Relaxed structures: Fm-3m NaCl(100) on I4/mmm K2MgH4(001)

5 cells of NaCl(100) on 5 of K2MgH4(001), with [03-1] along [2-10]; the film is strained by +1.6% and +1.6% in the plane and −0.4% along its normal. The learned potential PET-MAD placed the film on the substrate, for up to three pairs of terminations. DFT then relaxed up to 6 Å on each side of the interface, with the rest of the substrate held and the rest of the film rigid, and the same atoms of each slab alone.

The interface (35 Cl, 60 H, 30 K, 15 Mg and 35 Na atoms), relaxed in r2SCAN+rVV10:
175
Lattice="3.9862 7.9723 0 -7.9723 3.9862 0 0 0 50.4" pbc="T T F"
K -1.996 1.988 6.713
H -3.993 3.982 6.677
H -0.007 3.982 6.677
K -5.982 5.974 6.713
K -1.996 5.974 6.713
K 1.99 5.974 6.713
H -3.993 7.968 6.677
H -0.007 7.968 6.677
H 3.979 7.968 6.677
K -1.996 9.96 6.713
Mg -0.001 0 8.651
H -3.983 1.993 8.67
H 0.003 1.993 8.67
H -5.982 3.99 8.666
Mg -3.987 3.986 8.651
H -1.995 3.99 8.666
Mg -0.001 3.986 8.651
H 1.991 3.99 8.666
H -3.983 5.979 8.67
H 0.003 5.98 8.67
Mg -3.987 7.973 8.651
H -1.995 7.976 8.666
Mg -0.001 7.973 8.651
H 1.991 7.976 8.666
H -3.983 9.966 8.67
K -1.999 1.989 10.587
K -5.986 5.975 10.587
K -1.999 5.975 10.587
K 1.987 5.975 10.587
K -1.999 9.961 10.587
H -3.989 3.985 10.654
H -0.003 3.985 10.654
H -3.989 7.971 10.654
H -0.003 7.971 10.654
H 3.983 7.971 10.654
K 0 0 13.406
H -1.993 1.993 13.357
K -3.986 3.986 13.406
K 0 3.986 13.406
H -5.979 5.979 13.357
H -1.993 5.979 13.357
H 1.993 5.979 13.357
K -3.986 7.972 13.406
K 0 7.972 13.406
H -1.993 9.965 13.357
H -3.986 1.993 15.355
Mg -1.993 1.993 15.355
H 0 1.993 15.355
H -5.979 3.986 15.355
H -1.993 3.986 15.355
H 1.993 3.986 15.355
Mg -5.979 5.979 15.355
H -3.986 5.979 15.355
Mg -1.993 5.979 15.355
H 0 5.979 15.355
Mg 1.993 5.979 15.355
H -1.993 7.972 15.355
H 1.993 7.972 15.355
H -3.986 9.965 15.355
Mg -1.993 9.965 15.355
K 0 0 17.305
K -3.986 3.986 17.305
K 0 3.986 17.305
K -3.986 7.972 17.305
K 0 7.972 17.305
H -1.993 1.993 17.354
H -5.979 5.979 17.354
H -1.993 5.979 17.354
H 1.993 5.979 17.354
H -1.993 9.965 17.354
H -4.003 3.97 20.038
H 0.013 3.965 20.043
H -3.994 7.989 20.041
H 0.023 7.977 20.044
K -1.988 1.987 20.119
K -5.98 5.973 20.117
K -1.99 5.976 20.098
K 1.996 5.979 20.12
H 3.984 7.968 20.068
K -1.995 9.963 20.118
Mg -3.967 3.985 22.041
H -1.979 3.975 21.995
Mg 0.001 3.998 22.046
H -3.991 5.964 21.989
H 0.01 5.988 22.006
Mg -3.983 7.949 22.043
H -5.978 7.969 22.031
H -2.002 7.975 21.999
Mg -0.016 7.969 22.048
H 0.003 9.96 22.03
H 0.003 1.976 22.088
H -5.99 3.98 22.081
H 2.007 7.969 22.096
H -3.986 9.973 22.089
Mg -3.982 11.954 22.07
K -2.008 1.948 24.003
H -3.904 3.993 23.989
H -0.002 4.059 24.003
K -6.013 5.992 24.002
K -1.988 5.972 23.955
K 2.037 5.963 24.004
H -3.985 7.876 23.998
H -0.086 7.976 24.012
K -1.979 9.999 24.003
H -7.955 3.98 24.199
Na -7.879 3.964 26.872
Cl 0.54 2.737 27.072
Cl -5.11 3.527 27.073
Cl -1.89 5.953 27.122
Cl 1.331 8.379 27.071
Cl -4.312 9.178 27.07
Na -2.325 3.207 27.227
Na 0.858 5.509 27.227
Na -4.636 6.4 27.205
Na -1.435 8.701 27.203
Cl -7.869 3.962 29.846
Na 0.505 2.729 29.875
Cl -2.295 3.174 29.905
Na -5.114 3.563 29.87
Cl 0.891 5.545 29.905
Na -1.891 5.956 29.925
Cl -4.668 6.363 29.898
Na 1.334 8.344 29.875
Cl -1.478 8.733 29.897
Na -4.275 9.177 29.87
Cl 0.504 2.764 32.658
Na -2.287 3.163 32.658
Cl -5.077 3.562 32.658
Na -7.867 3.96 32.658
Na 0.902 5.555 32.658
Cl -1.888 5.953 32.658
Na -4.678 6.352 32.658
Cl 1.301 8.345 32.658
Na -1.489 8.744 32.658
Cl -4.28 9.142 32.658
Na 0.504 2.764 35.423
Cl -2.287 3.163 35.423
Na -5.077 3.562 35.423
Cl -7.867 3.96 35.423
Cl 0.902 5.555 35.423
Na -1.888 5.953 35.423
Cl -4.678 6.352 35.423
Na 1.301 8.345 35.423
Cl -1.489 8.744 35.423
Na -4.28 9.142 35.423
Cl 0.504 2.764 38.188
Na -2.287 3.163 38.188
Cl -5.077 3.562 38.188
Na -7.867 3.96 38.188
Na 0.902 5.555 38.188
Cl -1.888 5.953 38.188
Na -4.678 6.352 38.188
Cl 1.301 8.345 38.188
Na -1.489 8.744 38.188
Cl -4.28 9.142 38.188
Cl -2.284 3.162 40.941
Cl -7.865 3.959 40.941
Cl 0.904 5.554 40.941
Cl -4.676 6.351 40.941
Cl -1.487 8.743 40.941
Na 0.517 2.771 40.972
Na -5.063 3.568 40.972
Na -1.874 5.96 40.972
Na 1.314 8.352 40.972
Na -4.266 9.149 40.972
Na -2.281 3.164 43.666
Na -7.861 3.961 43.666
Na 0.908 5.556 43.666
Na -4.673 6.353 43.666
Na -1.484 8.745 43.666
Cl 0.508 2.763 43.769
Cl -5.072 3.56 43.769
Cl -1.883 5.952 43.769
Cl 1.306 8.344 43.769
Cl -4.275 9.141 43.769

The strained slab of Fm-3m NaCl(100) alone (35 Cl and 35 Na atoms), relaxed in r2SCAN+rVV10:
70
Lattice="3.9862 7.9723 0 -7.9723 3.9862 0 0 0 30.24" pbc="T T F"
Cl 0.499 2.758 6.775
Cl -5.075 3.558 6.777
Cl -1.883 5.947 6.78
Cl 1.301 8.337 6.782
Cl -4.28 9.137 6.776
Na -2.282 3.162 6.868
Na -7.862 3.96 6.878
Na 0.904 5.546 6.884
Na -4.674 6.35 6.881
Na -1.484 8.737 6.881
Na 0.495 2.746 9.566
Cl -2.294 3.155 9.602
Na -5.077 3.555 9.565
Cl -7.868 3.958 9.6
Cl 0.903 5.543 9.601
Na -1.884 5.949 9.565
Cl -4.684 6.345 9.601
Na 1.303 8.338 9.567
Cl -1.495 8.733 9.6
Na -4.284 9.132 9.569
Cl 0.499 2.759 12.354
Na -2.292 3.158 12.354
Cl -5.082 3.557 12.354
Na -7.872 3.955 12.354
Na 0.897 5.55 12.354
Cl -1.893 5.948 12.354
Na -4.683 6.347 12.354
Cl 1.296 8.34 12.354
Na -1.495 8.739 12.354
Cl -4.285 9.137 12.354
Na 0.499 2.759 15.119
Cl -2.292 3.158 15.119
Na -5.082 3.557 15.119
Cl -7.872 3.955 15.119
Cl 0.897 5.55 15.119
Na -1.893 5.948 15.119
Cl -4.683 6.347 15.119
Na 1.296 8.34 15.119
Cl -1.495 8.739 15.119
Na -4.285 9.137 15.119
Cl 0.499 2.759 17.884
Na -2.292 3.158 17.884
Cl -5.082 3.557 17.884
Na -7.872 3.955 17.884
Na 0.897 5.55 17.884
Cl -1.893 5.948 17.884
Na -4.683 6.347 17.884
Cl 1.296 8.34 17.884
Na -1.495 8.739 17.884
Cl -4.285 9.137 17.884
Cl -2.29 3.157 20.638
Cl -7.87 3.954 20.638
Cl 0.899 5.549 20.638
Cl -4.681 6.346 20.638
Cl -1.492 8.738 20.638
Na 0.512 2.766 20.668
Na -5.069 3.563 20.668
Na -1.88 5.955 20.668
Na 1.309 8.347 20.668
Na -4.271 9.144 20.668
Na -2.286 3.159 23.362
Na -7.867 3.956 23.362
Na 0.903 5.551 23.362
Na -4.678 6.348 23.362
Na -1.489 8.74 23.362
Cl 0.503 2.758 23.465
Cl -5.077 3.555 23.465
Cl -1.889 5.947 23.465
Cl 1.3 8.339 23.465
Cl -4.28 9.136 23.465
